Relaxed point defects in Cd5TeSe4 (P3m1)

Each is one defect in a periodic cell, named by the atoms that it adds and removes. Nearby atoms may have rearranged, and its site needn't be the most stable one. Unless it was free, the lattice is the bulk crystal's, which may come from another functional.

One Se vacancy (Cd40Se31Te8), relaxed in r2SCAN+rVV10:
79
Lattice="-8.7477 0 0 4.3739 -7.5757 0 0 0 35.7115" pbc="T T T"
Se 0.113 -5.07 0.709
Se -6.486 -1.349 0.709
Se -2.078 -1.324 0.741
Se -4.286 -5.1 0.791
Cd -4.312 -5.085 3.446
Cd 0.074 -5.072 3.373
Cd -6.504 -1.313 3.373
Cd -2.119 -1.3 3.4
Se -4.318 -0.031 4.227
Se -6.502 -3.82 4.274
Se -2.113 -3.823 4.263
Se -8.679 -0.044 4.263
Cd -6.53 -3.804 6.933
Cd -2.148 -3.805 6.922
Cd -8.712 -0.023 6.922
Cd -4.341 -0.017 6.89
Se -4.339 -5.069 7.775
Se 0.033 -5.075 7.778
Se -6.522 -1.277 7.778
Se -2.16 -1.277 7.773
Cd -4.37 -5.051 10.436
Cd 0.002 -5.053 10.437
Cd -6.557 -1.261 10.437
Cd -2.185 -1.262 10.434
Se -6.559 -3.787 11.294
Se -2.184 -3.787 11.295
Se -8.746 0 11.295
Se -4.372 0 11.296
Cd -0.031 -7.556 13.953
Cd 4.35 -7.557 13.956
Cd -2.214 -3.774 13.956
Cd 2.156 -3.768 13.953
Se -4.405 -5.031 14.811
Se -0.028 -5.034 14.821
Se -6.588 -1.244 14.821
Se -2.217 -1.244 14.802
Cd -4.443 -5.009 17.471
Cd -0.053 -5.024 17.483
Cd -6.609 -1.228 17.483
Cd -2.253 -1.223 17.457
Se 4.31 -7.54 18.311
Se -2.249 -3.748 18.311
Se 2.124 -3.75 18.35
Se -0.052 -7.544 18.361
Cd -0.06 -7.54 21.032
Cd 4.274 -7.525 20.961
Cd -2.28 -3.725 20.961
Cd 2.072 -3.72 21.017
Se -4.467 -4.995 21.817
Se -0.115 -4.997 21.844
Se -6.663 -1.187 21.844
Se -2.244 -1.228 21.903
Cd -4.363 -5.055 24.443
Cd -0.191 -4.953 24.494
Cd -6.739 -1.144 24.494
Cd -2.244 -1.228 24.568
Te -0.104 -7.514 25.544
Te 2.104 -3.739 25.475
Te 4.261 -7.468 25.803
Te -2.335 -3.742 25.803
Cd 1.433 -3.351 28.129
Cd -4.18 -0.111 28.343
Cd -4.248 -7.05 28.696
Cd -2.578 -4.158 28.696
Se -1.999 -1.37 29.095
Se -0.086 -5.144 29.194
Se -6.522 -1.139 29.194
Cd -4.059 -5.231 31.027
Cd -2.106 -1.308 31.723
Cd 0.142 -5.028 31.85
Cd -6.508 -1.394 31.85
Te -6.189 -4.001 32.64
Te -4.294 -7.519 32.752
Te -2.195 -3.883 32.752
Te -4.299 -0.042 32.849
Cd -6.423 -3.866 35.489
Cd -2.12 -3.856 35.595
Cd -8.653 -0.022 35.595
Cd -4.281 -0.052 35.653
